Relaxed structures: KIrS2

In KIrS2, every S atom was replaced by Se or Te. Each began in the structure of KIrS2, and the atoms and the lattice relaxed within its symmetry.

KIrS2 (R-3m), relaxed in HSE06 (VASP):
{"group": "R-3m", "cell": {"a": 3.688, "c": 20.301}, "sites": [["Ir", "3b", 0, 0, 0.5], ["K", "3a", 0, 0, 0], ["S", "6c", 0, 0, 0.2217]]}

KIrS2 (R-3m), relaxed in PBEsol (GPAW):
{"group": "R-3m", "cell": {"a": 3.699, "c": 19.687}, "sites": [["Ir", "3b", 0, 0, 0.5], ["K", "3a", 0, 0, 0], ["S", "6c", 0, 0, 0.2217]]}

KIrS2 (R-3m), relaxed in LDA (VASP):
{"group": "R-3m", "cell": {"a": 3.689, "c": 19.321}, "sites": [["Ir", "3b", 0, 0, 0.5], ["K", "3a", 0, 0, 0], ["S", "6c", 0, 0, 0.2226]]}

KIrS2 (R-3m), relaxed in SCAN (GPAW):
{"group": "R-3m", "cell": {"a": 3.687, "c": 20.032}, "sites": [["Ir", "3b", 0, 0, 0.5], ["K", "3a", 0, 0, 0], ["S", "6c", 0, 0, 0.2222]]}

KIrS2 (R-3m), relaxed in optB88-vdW (SIESTA):
{"group": "R-3m", "cell": {"a": 3.754, "c": 19.752}, "sites": [["Ir", "3b", 0, 0, 0.5], ["K", "3a", 0, 0, 0], ["S", "6c", 0, 0, 0.2235]]}

KIrSe2 (R-3m), relaxed in HSE06 (VASP):
{"group": "R-3m", "cell": {"a": 3.853, "c": 21.339}, "sites": [["Ir", "3b", 0, 0, 0.5], ["K", "3a", 0, 0, 0], ["Se", "6c", 0, 0, 0.2225]]}

KIrSe2 (R-3m), relaxed in PBEsol (GPAW):
{"group": "R-3m", "cell": {"a": 3.87, "c": 20.657}, "sites": [["Ir", "3b", 0, 0, 0.5], ["K", "3a", 0, 0, 0], ["Se", "6c", 0, 0, 0.2226]]}

KIrSe2 (R-3m), relaxed in LDA (VASP):
{"group": "R-3m", "cell": {"a": 3.857, "c": 20.238}, "sites": [["Ir", "3b", 0, 0, 0.5], ["K", "3a", 0, 0, 0], ["Se", "6c", 0, 0, 0.2236]]}

KIrSe2 (R-3m), relaxed in SCAN (GPAW):
{"group": "R-3m", "cell": {"a": 3.849, "c": 20.987}, "sites": [["Ir", "3b", 0, 0, 0.5], ["K", "3a", 0, 0, 0], ["Se", "6c", 0, 0, 0.2227]]}

KIrSe2 (R-3m), relaxed in optB88-vdW (SIESTA):
{"group": "R-3m", "cell": {"a": 3.949, "c": 20.4}, "sites": [["Ir", "3b", 0, 0, 0.5], ["K", "3a", 0, 0, 0], ["Se", "6c", 0, 0, 0.2254]]}

KIrTe2 (R-3m), relaxed in HSE06 (VASP):
{"group": "R-3m", "cell": {"a": 4.089, "c": 23.285}, "sites": [["Ir", "3b", 0, 0, 0.5], ["K", "3a", 0, 0, 0], ["Te", "6c", 0, 0, 0.2216]]}

KIrTe2 (R-3m), relaxed in PBEsol (GPAW):
{"group": "R-3m", "cell": {"a": 4.091, "c": 22.659}, "sites": [["Ir", "3b", 0, 0, 0.5], ["K", "3a", 0, 0, 0], ["Te", "6c", 0, 0, 0.222]]}

KIrTe2 (R-3m), relaxed in r2SCAN (VASP):
{"group": "R-3m", "cell": {"a": 4.114, "c": 23.099}, "sites": [["Ir", "3b", 0, 0, 0.5], ["K", "3a", 0, 0, 0], ["Te", "6c", 0, 0, 0.2224]]}

KIrTe2 (R-3m), relaxed in LDA (VASP):
{"group": "R-3m", "cell": {"a": 4.081, "c": 22.209}, "sites": [["Ir", "3b", 0, 0, 0.5], ["K", "3a", 0, 0, 0], ["Te", "6c", 0, 0, 0.2232]]}

KIrSe2 (R-3m), held on the lattice of KIrS2, relaxed in HSE06 (VASP):
{"group": "R-3m", "cell": {"a": 3.689, "c": 20.301}, "sites": [["Ir", "3b", 0, 0, 0.5], ["K", "3a", 0, 0, 0], ["Se", "6c", 0, 0, 0.2271]]}

KIrSe2 (R-3m), held on the lattice of KIrS2, relaxed in PBEsol (GPAW):
{"group": "R-3m", "cell": {"a": 3.699, "c": 19.688}, "sites": [["Ir", "3b", 0, 0, 0.5], ["K", "3a", 0, 0, 0], ["Se", "6c", 0, 0, 0.2277]]}

KIrSe2 (R-3m), held on the lattice of KIrS2, relaxed in r2SCAN (VASP):
{"group": "R-3m", "cell": {"a": 3.713, "c": 20.123}, "sites": [["Ir", "3b", 0, 0, 0.5], ["K", "3a", 0, 0, 0], ["Se", "6c", 0, 0, 0.2276]]}

KIrSe2 (R-3m), held on the lattice of KIrS2, relaxed in LDA (VASP):
{"group": "R-3m", "cell": {"a": 3.689, "c": 19.321}, "sites": [["Ir", "3b", 0, 0, 0.5], ["K", "3a", 0, 0, 0], ["Se", "6c", 0, 0, 0.2286]]}
